Relaxed point defects in Zr3SiO8 (I-42m)

Each is one defect in a periodic cell, named by the atoms that it adds and removes. Nearby atoms may have rearranged, and its site needn't be the most stable one. Unless it was free, the lattice is the bulk crystal's, which may come from another functional.

One interstitial Ag atom (AgO40Si5Zr15, net moment 1 μB), relaxed in r2SCAN with the lattice free:
61
Lattice="-7.3714 2.5808 5.2959 2.4664 7.6986 5.3299 -9.8157 20.4994 10.6805" pbc="T T T"
Zr -2.451 5.095 2.784
O -3.398 3.468 3.565
O -3.85 5.855 4.44
O 1.016 6.14 4.449
Si -4.925 4.914 5.284
Ag -4.905 7.695 5.286
Zr -2.232 7.716 5.331
O -5.984 5.843 6.164
O 1.02 9.246 6.199
O -3.834 9.531 6.201
O -5.867 11.425 6.257
O -3.422 6.793 7.047
O -8.328 6.716 7.06
O -6.385 8.607 7.069
O -1.481 8.674 7.077
O -3.363 11.954 7.063
Zr -7.332 10.211 7.898
Zr -2.475 10.3 7.889
Zr -4.924 12.846 8.04
Zr -4.881 7.725 8.172
O -8.84 9.307 8.902
O -3.945 9.316 8.929
O -5.859 11.209 8.9
O -8.864 14.46 8.901
O -3.946 14.469 8.859
O -3.462 11.694 9.693
O -8.381 11.886 9.737
O -6.346 13.79 9.74
O -8.355 16.953 9.79
Zr -4.934 10.275 10.613
Si -7.36 12.834 10.639
Zr -9.775 15.392 10.632
Zr -5.105 15.374 10.654
Si -7.335 17.951 10.666
O -8.379 13.829 11.493
O -11.237 16.964 11.499
O -8.397 18.915 11.504
O -6.338 16.976 11.565
O -8.822 16.327 12.331
O -5.825 19.508 12.392
O -10.803 19.554 12.355
O -8.895 21.348 12.412
Zr -9.796 17.943 13.058
Zr -9.73 23.031 13.242
Zr -7.298 20.502 13.372
Zr -12.218 20.58 13.437
O -8.308 18.877 14.178
O -13.238 18.951 14.232
O -11.312 22.215 14.237
O -8.299 24.059 14.292
O -8.792 21.677 15.037
O -10.875 19.832 15.103
O -13.68 21.513 15.111
O -10.855 24.668 15.136
Si -9.794 20.755 15.957
Zr -12.265 23.089 15.982
Si -9.823 25.637 15.993
O -13.767 24.458 16.885
O -10.828 26.608 16.888
O -11.339 24.085 17.703
Zr -12.247 25.701 18.557

One O vacancy (O63Si8Zr24), loosely relaxed in r2SCAN:
95
Lattice="-9.9327 0 0 0 -9.9327 0 -4.9663 -4.9663 10.4552" pbc="T T T"
Zr -9.911 -9.913 0.001
Si -7.46 -7.457 0.014
Si -2.454 -7.441 0
Zr -4.964 -4.961 0.006
Zr -0.012 -4.951 0.009
Si -7.441 -2.453 0.001
Zr -4.955 -0.011 0.008
O -6.494 -8.475 0.898
O -1.389 -8.408 0.865
O -8.478 -6.492 0.899
O -3.46 -6.447 0.878
O -6.449 -3.459 0.879
O -1.479 -3.465 0.882
O -3.465 -1.476 0.88
O -8.408 -1.387 0.866
O -3.999 -8.976 1.672
O -5.918 -5.92 1.685
O -0.922 -5.899 1.698
O -8.977 -3.997 1.673
O -4.026 -4.027 1.691
O -5.901 -0.92 1.7
O -0.91 -0.908 1.699
Zr -7.543 -9.894 2.534
Zr -9.9 -7.54 2.538
Zr -2.492 -9.953 2.634
Zr -4.978 -7.468 2.623
Zr -7.469 -4.978 2.622
Zr -2.48 -4.992 2.623
Zr -9.954 -2.49 2.634
Zr -4.992 -2.479 2.622
O -8.375 -11.491 3.506
O -11.491 -8.379 3.505
O -6.524 -8.418 3.533
O -8.414 -6.528 3.532
O -3.45 -6.518 3.546
O -6.515 -3.453 3.547
O -3.427 -11.489 3.551
O -11.486 -3.43 3.552
O -8.968 -8.971 4.219
O -10.942 -10.945 4.338
O -3.972 -8.955 4.344
O -8.951 -3.975 4.343
O -5.934 -10.992 4.378
O -5.976 -5.981 4.354
O -10.984 -5.94 4.377
O -3.975 -3.976 4.361
Si -4.965 -9.953 5.231
Si -9.934 -9.936 5.188
Zr -12.407 -7.446 5.215
Zr -7.445 -7.449 5.209
Si -9.95 -4.967 5.231
Si -4.974 -4.977 5.232
Zr -7.443 -2.478 5.216
Zr -2.494 -2.496 5.238
O -8.919 -10.915 6.065
O -3.955 -10.928 6.129
O -10.913 -8.922 6.066
O -5.967 -8.947 6.097
O -8.943 -5.969 6.097
O -3.976 -5.977 6.108
O -10.926 -3.958 6.128
O -5.975 -3.98 6.107
O -11.464 -11.466 6.911
O -6.512 -11.478 6.92
O -8.402 -8.404 6.866
O -3.416 -8.392 6.91
O -11.477 -6.513 6.919
O -6.518 -6.521 6.907
O -8.392 -3.417 6.911
O -3.423 -3.425 6.927
Zr -9.934 -12.418 7.842
Zr -4.965 -12.406 7.847
Zr -12.419 -9.934 7.84
Zr -7.447 -9.926 7.831
Zr -9.925 -7.448 7.83
Zr -4.958 -7.44 7.838
Zr -12.403 -4.968 7.848
Zr -7.438 -4.961 7.836
O -10.867 -13.944 8.793
O -5.902 -13.95 8.76
O -13.947 -10.868 8.792
O -8.993 -10.871 8.762
O -10.872 -8.993 8.762
O -5.906 -8.988 8.764
O -13.95 -5.901 8.759
O -8.987 -5.905 8.763
O -13.423 -13.417 9.596
O -8.41 -13.425 9.591
O -11.423 -11.42 9.599
O -6.444 -11.4 9.568
O -13.427 -8.408 9.592
O -8.442 -8.439 9.564
O -11.401 -6.443 9.569
O -6.445 -6.445 9.572
Si -7.443 -7.442 10.448

One O vacancy (O63Si8Zr24, charge -2), loosely relaxed in r2SCAN:
95
Lattice="-9.9327 0 0 0 -9.9327 0 -4.9663 -4.9663 10.4552" pbc="T T T"
Zr -9.925 -9.923 0.011
Zr -4.968 -9.915 0.002
Si -2.486 -7.445 0
Zr -9.922 -4.965 0.001
Si -7.45 -2.484 0
O -6.441 -8.431 0.867
O -1.501 -8.449 0.882
O -8.437 -6.439 0.867
O -3.472 -6.435 0.873
O -6.441 -3.468 0.876
O -1.478 -3.465 0.876
O -8.457 -1.503 0.883
O -3.47 -1.472 0.877
O -4.035 -8.982 1.687
O -5.906 -5.902 1.662
O -0.947 -5.889 1.67
O -8.991 -4.036 1.689
O -4.025 -4.02 1.689
O -5.889 -0.938 1.675
O -0.951 -0.946 1.655
O -9.01 -9.008 1.762
Zr -2.479 -9.93 2.607
Zr -9.958 -7.439 2.642
Zr -4.979 -7.438 2.633
Zr -7.442 -4.976 2.638
Zr -2.481 -4.966 2.625
Zr -9.934 -2.477 2.604
Zr -4.971 -2.473 2.626
Zr -7.443 -9.952 2.65
O -8.393 -11.526 3.539
O -3.412 -11.473 3.539
O -11.525 -8.388 3.54
O -6.515 -8.384 3.526
O -8.389 -6.521 3.526
O -3.421 -6.505 3.542
O -11.473 -3.413 3.538
O -6.507 -3.419 3.543
O -5.916 -10.955 4.338
O -10.919 -10.912 4.328
O -10.956 -5.921 4.34
O -5.951 -5.944 4.285
O -3.985 -8.927 4.352
O -8.927 -3.991 4.352
O -3.962 -3.961 4.354
Si -9.833 -9.832 5.142
Zr -12.387 -12.388 5.223
Zr -7.469 -12.396 5.231
Si -4.956 -9.938 5.237
Zr -7.577 -7.582 5.184
Zr -12.4 -7.463 5.233
Si -9.939 -4.958 5.238
Si -4.98 -4.975 5.203
O -8.991 -10.983 6.121
O -3.945 -10.93 6.102
O -10.979 -8.977 6.118
O -3.996 -5.972 6.1
O -5.972 -3.988 6.102
O -10.931 -3.943 6.099
O -5.923 -8.971 6.16
O -8.976 -5.931 6.159
O -11.505 -11.5 6.935
O -6.493 -11.495 6.903
O -8.442 -8.441 6.939
O -3.419 -8.373 6.923
O -11.496 -6.488 6.905
O -6.553 -6.546 6.886
O -8.38 -3.423 6.922
O -3.429 -3.428 6.914
Zr -9.924 -12.393 7.821
Zr -4.964 -12.426 7.845
Zr -12.4 -9.921 7.826
Zr -7.433 -9.944 7.819
Zr -9.945 -7.429 7.818
Zr -5.001 -7.45 7.805
Zr -12.428 -4.96 7.849
Zr -7.453 -4.997 7.81
O -10.875 -13.954 8.759
O -5.91 -13.969 8.766
O -13.959 -10.876 8.759
O -8.984 -10.865 8.773
O -10.869 -8.977 8.774
O -5.905 -8.992 8.779
O -13.97 -5.911 8.767
O -8.996 -5.906 8.783
O -13.41 -13.41 9.594
O -8.456 -13.401 9.58
O -11.412 -11.405 9.568
O -6.444 -11.432 9.568
O -13.404 -8.458 9.581
O -8.445 -8.438 9.588
O -11.435 -6.44 9.573
O -6.454 -6.45 9.557
Si -12.403 -12.399 10.454
Zr -9.923 -9.918 10.452
Si -7.446 -7.439 10.452

One O vacancy (O63Si8Zr24, charge -1, atomic moments summing to 0.7 μB), relaxed in r2SCAN:
95
Lattice="-9.9327 0 0 0 -9.9327 0 -4.9663 -4.9663 10.4552" pbc="T T T"
Zr -4.953 -9.938 0.02
Si -7.446 -7.445 0.004
Zr -9.939 -4.952 0.021
Zr -4.951 -4.95 0.021
Si -7.436 -2.45 -0.001
O -6.478 -8.448 0.894
O -1.4 -8.41 0.86
O -8.449 -6.475 0.895
O -3.442 -6.425 0.87
O -1.478 -3.472 0.873
O -6.427 -3.441 0.871
O -3.474 -1.477 0.873
O -8.412 -1.398 0.861
O -3.988 -8.959 1.668
O -5.91 -5.909 1.691
O -0.893 -5.893 1.687
O -8.961 -3.987 1.668
O -4.018 -4.017 1.702
O -5.894 -0.891 1.687
O -0.934 -0.933 1.706
Zr -7.626 -9.84 2.486
Zr -9.841 -7.624 2.488
Zr -2.495 -9.946 2.643
Zr -5.002 -7.482 2.632
Zr -7.483 -5.001 2.632
Zr -2.458 -5.018 2.612
Zr -9.947 -2.493 2.643
Zr -5.02 -2.456 2.613
O -8.404 -11.484 3.528
O -3.431 -11.494 3.546
O -11.482 -8.407 3.528
O -3.456 -6.53 3.538
O -6.528 -3.459 3.539
O -11.491 -3.434 3.547
O -6.511 -8.419 3.562
O -8.416 -6.512 3.562
O -8.985 -8.986 4.213
O -3.97 -8.968 4.345
O -8.965 -3.972 4.346
O -10.955 -10.958 4.353
O -5.909 -11.031 4.395
O -5.975 -5.978 4.358
O -11.026 -5.914 4.395
O -3.974 -3.978 4.376
Zr -7.449 -12.401 5.199
Si -4.963 -9.966 5.232
Si -9.944 -9.946 5.191
Zr -12.399 -7.451 5.199
Zr -7.446 -7.449 5.196
Si -9.963 -4.966 5.232
Si -4.974 -4.977 5.236
Zr -2.504 -2.506 5.231
O -8.926 -10.913 6.078
O -3.949 -10.931 6.137
O -5.965 -8.963 6.102
O -10.911 -8.929 6.079
O -8.959 -5.967 6.103
O -3.982 -5.983 6.11
O -10.929 -3.952 6.137
O -5.98 -3.985 6.11
O -11.469 -11.471 6.918
O -6.516 -11.48 6.921
O -8.4 -8.401 6.864
O -3.413 -8.395 6.908
O -11.478 -6.519 6.921
O -6.52 -6.523 6.905
O -8.392 -3.414 6.908
O -3.428 -3.43 6.933
Zr -9.928 -12.413 7.845
Zr -4.967 -12.399 7.849
Zr -12.411 -9.931 7.845
Zr -7.441 -9.922 7.828
Zr -9.919 -7.443 7.827
Zr -4.954 -7.439 7.832
Zr -12.398 -4.97 7.848
Zr -7.438 -4.957 7.831
O -10.868 -13.941 8.795
O -5.905 -13.944 8.753
O -13.942 -10.867 8.794
O -8.987 -10.862 8.763
O -10.863 -8.987 8.765
O -5.898 -8.988 8.762
O -13.945 -5.904 8.753
O -8.989 -5.898 8.762
O -13.415 -13.412 9.598
O -8.414 -13.409 9.586
O -11.412 -11.41 9.589
O -6.437 -11.403 9.562
O -13.411 -8.412 9.586
O -8.44 -8.439 9.564
O -6.455 -6.453 9.566
O -11.405 -6.435 9.562
Zr -14.892 -14.89 10.453
Si -7.418 -12.401 10.454
Si -7.445 -7.444 10.452

One O vacancy (O63Si8Zr24, charge +2), loosely relaxed in r2SCAN:
95
Lattice="-9.9327 0 0 0 -9.9327 0 -4.9663 -4.9663 10.4552" pbc="T T T"
Zr -9.92 -9.918 0.026
Si -7.452 -7.451 0.04
O -1.479 -3.46 0.847
O -3.462 -1.478 0.848
O -6.449 -8.457 0.92
O -1.476 -8.41 0.873
O -8.459 -6.45 0.92
O -3.502 -6.446 0.856
O -6.448 -3.499 0.858
O -8.412 -1.474 0.873
O -0.992 -5.87 1.617
O -4.028 -4.027 1.636
O -5.872 -0.989 1.617
O -4.023 -8.993 1.68
O -5.926 -5.923 1.71
O -8.995 -4.021 1.68
O -0.938 -0.937 1.697
O -9.013 -9.01 1.829
Zr -7.384 -9.998 2.528
Zr -10.002 -7.382 2.528
Zr -2.488 -9.939 2.62
Zr -5.016 -7.496 2.626
Zr -7.498 -5.012 2.626
Zr -2.528 -4.978 2.587
Zr -9.942 -2.488 2.618
Zr -4.979 -2.526 2.586
O -3.459 -11.494 3.515
O -3.436 -6.54 3.518
O -11.498 -3.455 3.515
O -6.543 -3.433 3.519
O -8.433 -11.386 3.562
O -11.387 -8.43 3.564
O -6.622 -8.436 3.597
O -8.44 -6.617 3.597
O -5.956 -10.934 4.326
O -3.97 -8.935 4.329
O -10.938 -5.95 4.326
O -8.939 -3.965 4.329
O -3.987 -3.983 4.322
O -11.034 -11.03 4.362
O -5.96 -5.956 4.366
Zr -7.439 -12.39 5.196
Si -4.961 -9.933 5.223
Zr -12.394 -7.435 5.195
Si -9.937 -4.956 5.224
Si -4.963 -4.959 5.249
Zr -2.574 -2.571 5.174
Zr -7.345 -7.34 5.288
Si -10.403 -10.398 5.711
O -8.916 -10.911 6.078
O -3.946 -10.924 6.105
O -10.921 -8.914 6.082
O -5.931 -8.906 6.109
O -8.91 -5.926 6.11
O -3.937 -5.933 6.109
O -10.928 -3.942 6.107
O -5.938 -3.933 6.11
O -11.317 -11.315 6.822
O -8.398 -8.393 6.775
O -6.503 -11.44 6.882
O -3.406 -8.363 6.908
O -11.444 -6.499 6.881
O -6.452 -6.448 6.918
O -8.368 -3.4 6.909
O -3.375 -3.371 6.953
Zr -4.985 -12.397 7.842
Zr -7.447 -9.9 7.813
Zr -9.904 -7.441 7.814
Zr -12.402 -4.982 7.841
Zr -9.872 -12.484 7.921
Zr -12.485 -9.865 7.918
Zr -4.939 -7.424 7.861
Zr -7.428 -4.934 7.86
O -8.996 -10.864 8.743
O -10.865 -8.993 8.744
O -10.875 -13.969 8.799
O -5.893 -13.937 8.785
O -13.968 -10.873 8.798
O -5.901 -8.971 8.751
O -13.938 -5.891 8.786
O -8.972 -5.899 8.752
O -6.462 -11.397 9.54
O -8.429 -8.428 9.506
O -11.398 -6.461 9.541
O -13.423 -13.422 9.645
O -8.445 -13.395 9.552
O -11.435 -11.435 9.576
O -13.396 -8.444 9.552
O -6.428 -6.428 9.557
Si -7.447 -12.386 10.44
Zr -9.951 -9.948 10.443
Zr -4.995 -9.895 10.444
Si -12.389 -7.446 10.44
Si -7.438 -7.436 10.415
Zr -9.896 -4.995 10.445

One O vacancy (O63Si8Zr24, charge +1, atomic moments summing to 0.5 μB), loosely relaxed in r2SCAN:
95
Lattice="-9.9327 0 0 0 -9.9327 0 -4.9663 -4.9663 10.4552" pbc="T T T"
Zr -9.931 -9.929 0.02
Si -7.456 -7.454 0.01
Zr -0.022 -4.953 0.001
Zr -4.955 -0.021 0.001
O -6.452 -8.452 0.888
O -1.485 -8.434 0.873
O -8.454 -6.451 0.887
O -3.487 -6.444 0.862
O -6.446 -3.484 0.863
O -1.486 -3.473 0.863
O -8.435 -1.482 0.873
O -3.476 -1.485 0.862
O -4.019 -8.992 1.674
O -5.918 -5.916 1.666
O -0.965 -5.887 1.65
O -8.993 -4.018 1.675
O -4.03 -4.029 1.658
O -5.888 -0.962 1.651
O -0.945 -0.943 1.692
O -9.016 -9.013 1.783
Zr -7.415 -9.946 2.583
Zr -2.484 -9.926 2.62
Zr -4.983 -7.461 2.604
Zr -9.947 -7.412 2.584
Zr -7.461 -4.979 2.604
Zr -2.503 -4.975 2.589
Zr -9.928 -2.483 2.619
Zr -4.977 -2.502 2.587
O -3.449 -11.485 3.523
O -6.525 -8.395 3.545
O -8.398 -6.52 3.545
O -3.424 -6.521 3.527
O -11.488 -3.446 3.522
O -6.523 -3.42 3.527
O -8.418 -11.42 3.558
O -11.423 -8.415 3.558
O -5.951 -10.929 4.34
O -3.955 -8.935 4.339
O -10.934 -5.947 4.339
O -5.954 -5.948 4.332
O -8.94 -3.95 4.339
O -3.975 -3.972 4.339
O -11.016 -11.012 4.353
Zr -7.435 -12.393 5.2
Si -4.954 -9.929 5.226
Zr -12.397 -7.43 5.201
Zr -7.415 -7.411 5.218
Si -4.97 -4.966 5.231
Si -9.933 -4.949 5.226
Zr -2.56 -2.557 5.18
Si -10.365 -10.361 5.686
O -8.899 -10.916 6.091
O -3.938 -10.921 6.108
O -10.923 -8.896 6.093
O -5.939 -8.921 6.109
O -8.925 -5.935 6.108
O -3.95 -5.935 6.107
O -10.925 -3.934 6.108
O -5.938 -3.944 6.108
O -11.298 -11.295 6.806
O -6.499 -11.454 6.892
O -8.392 -8.388 6.864
O -3.415 -8.365 6.912
O -11.459 -6.495 6.891
O -6.483 -6.479 6.906
O -8.369 -3.41 6.913
O -3.368 -3.364 6.955
Zr -4.993 -12.418 7.845
Zr -7.448 -9.907 7.817
Zr -9.912 -7.444 7.816
Zr -4.975 -7.437 7.843
Zr -12.422 -4.989 7.845
Zr -7.441 -4.97 7.842
Zr -9.879 -12.485 7.912
Zr -12.488 -9.874 7.911
O -10.883 -13.976 8.787
O -5.912 -13.957 8.778
O -13.978 -10.88 8.787
O -8.998 -10.87 8.751
O -10.872 -8.996 8.75
O -5.906 -8.983 8.766
O -13.959 -5.91 8.778
O -8.985 -5.903 8.765
O -11.441 -11.44 9.541
O -8.444 -8.443 9.544
O -13.431 -13.429 9.619
O -8.463 -13.393 9.56
O -6.458 -11.415 9.554
O -13.394 -8.462 9.56
O -11.416 -6.457 9.553
O -6.447 -6.444 9.565
Si -7.449 -12.404 10.446
Zr -9.939 -9.936 10.441
Si -12.406 -7.447 10.446
Si -7.449 -7.447 10.436

One interstitial H atom (HO40Si5Zr15, net moment 1 μB), relaxed in r2SCAN with the lattice free:
61
Lattice="7.3831 -2.4036 -5.0514 -2.5704 -7.3679 -5.1321 19.7068 10.1592 -10.3363" pbc="T T T"
Zr 22.001 0.514 -18.02
Zr 24.547 2.94 -17.922
O 18.742 -0.808 -16.268
O 20.697 1.13 -16.318
O 23.698 4.271 -16.292
Zr 17.139 2.777 -15.459
O 15.679 -0.694 -14.558
O 23.618 6.295 -14.576
O 18.656 1.249 -14.546
O 20.591 4.37 -14.475
O 13.693 -3.715 -14.437
O 18.062 3.722 -13.78
O 13.124 -1.211 -13.72
O 16.205 1.834 -13.736
Zr 21.946 5.284 -12.911
Zr 12.163 -4.632 -12.793
Zr 14.579 -2.265 -12.787
Zr 17.173 0.314 -12.807
Zr 19.562 2.759 -12.826
H 14.469 0.419 -12.552
O 13.872 1.039 -12.086
O 15.747 4.222 -11.959
O 18.858 6.101 -12.009
O 10.719 -0.808 -11.924
O 8.302 -6.31 -11.079
O 11.325 -3.353 -11.066
O 18.264 3.641 -11.066
O 13.356 -1.398 -11.02
O 16.284 1.609 -11.03
Si 7.299 -2.309 -10.264
Zr 9.766 0.199 -10.305
Si 12.297 2.638 -10.329
Zr 14.741 5.184 -10.319
Si 17.257 7.665 -10.328
Zr 9.785 -4.772 -10.226
O 6.277 -6.258 -9.364
O 11.277 -1.301 -9.362
O 13.302 1.649 -9.44
O 8.295 -3.275 -9.348
O 3.862 -5.749 -8.581
O 5.727 -3.855 -8.561
O 8.85 -0.714 -8.594
O 10.74 1.138 -8.634
O 13.785 4.234 -8.617
Zr 7.254 -4.754 -7.623
Zr 9.763 -2.243 -7.645
Zr 12.216 0.15 -7.638
O 8.275 1.673 -6.854
O 1.469 -6.452 -6.806
O 3.337 -3.332 -6.822
O 6.444 -1.496 -6.781
O 11.413 3.527 -6.824
O 5.976 -3.932 -5.897
O 8.9 -0.933 -5.911
Si -0.082 -4.874 -5.127
Si 4.905 0.068 -5.124
Zr 7.394 2.555 -5.091
O 5.846 -0.952 -4.189
O 1.453 -3.276 -3.489
O 3.32 -1.418 -3.498
O 0.984 -0.955 -1.616

One interstitial He atom (HeO64Si8Zr24), relaxed in r2SCAN with the lattice free:
97
Lattice="-9.885 0.0002 -0.0001 -9.8852 -10.0033 0.064 -19.7701 -0.0669 10.4574" pbc="T T T"
O -16.286 -8.491 0.911
O -11.338 -8.489 0.908
O -13.348 -6.504 0.9
O -8.411 -6.505 0.899
O -11.345 -3.483 0.886
O -6.396 -3.488 0.878
O -8.409 -1.507 0.871
O -3.471 -1.502 0.866
O -18.821 -9.069 1.721
O -13.88 -9.063 1.726
O -15.765 -5.939 1.714
O -10.822 -5.935 1.716
O -13.875 -4.063 1.695
O -8.936 -4.059 1.685
O -10.829 -0.935 1.659
O -5.886 -0.936 1.679
Zr -9.911 -2.501 2.541
Zr -19.789 -7.514 2.626
Zr -14.848 -7.51 2.616
Zr -14.85 -2.508 2.577
Zr -12.372 -0.024 2.633
Zr -7.44 -0.03 2.624
Zr -17.33 -5.031 2.668
Zr -12.372 -5.022 2.66
O -18.213 -6.627 3.549
O -16.346 -3.471 3.548
O -13.293 -1.609 3.526
O -8.373 -1.608 3.538
O -21.314 -8.455 3.566
O -16.338 -8.495 3.582
O -13.3 -6.586 3.563
O -11.377 -3.47 3.564
O -15.819 -1.041 4.343
O -10.924 -0.931 4.322
O -23.694 -9.054 4.393
O -18.768 -9.009 4.369
O -20.749 -6.076 4.362
O -15.819 -6.036 4.374
O -18.697 -4.16 4.364
O -13.807 -4.047 4.367
Si -14.817 -5.038 5.244
He -19.754 -2.536 5.227
Zr -17.276 -2.536 5.227
Zr -12.372 -2.536 5.227
Si -14.817 -0.034 5.21
Si -19.759 -9.988 5.267
Zr -22.246 -7.538 5.259
Zr -17.284 -7.538 5.259
Si -19.759 -5.087 5.25
O -25.704 -9.039 6.143
O -18.768 -6.067 6.148
O -23.694 -6.021 6.125
O -20.81 -4.141 6.131
O -15.819 -4.031 6.11
O -13.807 -1.025 6.087
O -18.697 -0.912 6.09
O -20.749 -8.999 6.155
O -26.223 -6.581 6.935
O -23.178 -3.463 6.927
O -18.258 -3.464 6.915
O -21.262 -1.602 6.889
O -16.346 -1.601 6.906
O -23.185 -8.489 6.954
O -28.098 -8.448 6.968
O -21.314 -6.621 6.951
Zr -27.215 -10.045 7.85
Zr -27.21 -5.042 7.829
Zr -22.257 -5.048 7.82
Zr -22.257 -0.05 7.794
Zr -29.674 -7.561 7.891
Zr -24.734 -7.566 7.902
Zr -24.735 -2.564 7.876
Zr -19.796 -2.571 7.913
O -30.592 -9.141 8.801
O -25.65 -9.137 8.803
O -28.706 -6.006 8.796
O -23.765 -6.013 8.792
O -25.656 -4.136 8.774
O -20.714 -4.137 8.794
O -23.76 -1.009 8.758
O -18.821 -1.013 8.769
O -33.118 -8.572 9.617
O -28.181 -8.57 9.618
O -31.108 -6.586 9.609
O -26.171 -6.585 9.606
O -28.179 -3.565 9.582
O -23.242 -3.57 9.587
O -26.166 -1.584 9.575
O -21.23 -1.589 9.567
Zr -34.596 -10.066 10.502
Zr -29.654 -10.058 10.499
Si -32.117 -7.571 10.487
Si -27.176 -7.571 10.487
Zr -29.653 -5.084 10.476
Zr -24.711 -5.076 10.473
Si -27.172 -2.569 10.455
Si -22.24 -2.57 10.455

One interstitial F atom (FO64Si8Zr24, net moment 1 μB), relaxed in r2SCAN with the lattice free:
97
Lattice="-0.0332 9.9042 -0.0485 -10.0081 -9.8695 -0.1485 0.2728 -19.8608 10.5622" pbc="T T T"
Si -7.448 -2.454 -0.112
Zr -0.015 -0.012 0.006
F -0.26 7.028 0.373
O -8.542 -6.445 0.715
O -6.554 1.505 0.741
O -6.432 -3.404 0.795
O -8.413 -1.403 0.757
O -3.673 -1.422 0.762
O -1.522 1.494 0.839
O -3.522 3.494 0.771
O -2.126 -3.567 0.868
O -9.101 -8.928 1.572
O -5.938 -5.885 1.564
O -4.114 -4.021 1.634
O -5.97 -0.846 1.588
O -4.067 0.978 1.604
O -0.951 4.091 1.612
O -8.98 -4.076 1.655
O -0.961 -0.928 1.671
Zr -9.86 -12.279 2.445
Zr -9.961 -7.269 2.427
Zr -7.52 -9.798 2.492
Zr -4.936 -7.351 2.547
Zr -4.99 -2.324 2.51
Zr -2.488 0.096 2.539
Zr -7.427 -4.897 2.556
Zr -2.505 -4.901 2.595
O -8.295 -11.452 3.429
O -8.331 -6.53 3.396
O -3.313 -1.573 3.409
O -6.422 -8.382 3.469
O -3.313 -6.549 3.481
O -6.414 -3.412 3.471
O -1.383 -3.445 3.477
O -1.419 1.513 3.512
O -5.869 -5.963 4.248
O -8.792 -13.903 4.306
O -5.823 -10.945 4.296
O -8.832 -8.962 4.252
O -3.818 -8.97 4.323
O -0.836 -5.991 4.346
O -3.82 -4.032 4.285
O -0.834 -1.06 4.341
Si -9.854 -14.882 5.112
Si -9.876 -9.931 5.099
Zr -7.394 -7.46 5.127
Zr -2.367 -2.492 5.136
Zr -7.362 -12.381 5.16
Si -4.85 -9.944 5.188
Zr -2.365 -7.464 5.206
Si -4.873 -4.983 5.153
O -8.906 -15.917 6.007
O -8.91 -10.94 6.008
O -5.858 -8.926 6.03
O -3.911 -6.014 6.039
O -5.844 -13.871 6.051
O -3.871 -10.97 6.054
O -0.847 -8.942 6.132
O -0.859 -3.991 6.093
O -3.272 -13.367 6.85
O -8.318 -13.329 6.841
O -8.288 -18.302 6.863
O -6.419 -16.406 6.858
O -6.434 -11.454 6.86
O -1.423 -11.47 6.921
O -3.304 -8.401 6.88
O -1.436 -6.517 6.903
Zr -7.312 -19.791 7.841
Zr -4.842 -17.303 7.769
Zr -7.294 -14.797 7.79
Zr -4.818 -12.365 7.756
Zr 0.13 -12.373 7.844
Zr 0.139 -7.411 7.844
Zr -2.289 -14.829 7.851
Zr -2.296 -9.873 7.869
O -8.844 -20.847 8.746
O -5.717 -18.875 8.726
O -8.823 -15.835 8.673
O -5.681 -13.982 8.671
O -3.875 -10.839 8.706
O -3.797 -15.854 8.764
O -0.716 -13.964 8.811
O -0.676 -9.031 8.784
O -3.407 -13.344 9.44
O -6.214 -21.315 9.549
O -8.233 -18.428 9.528
O -6.263 -16.377 9.529
O -8.04 -23.434 9.574
O -3.204 -18.397 9.612
O -1.204 -16.408 9.612
O -1.418 -11.369 9.563
Zr -9.657 -24.762 10.369
Si -2.451 -22.241 10.403
Zr -4.777 -19.787 10.442
Si -7.269 -17.386 10.388
Zr -4.791 -14.904 10.396
Si -2.229 -17.373 10.489
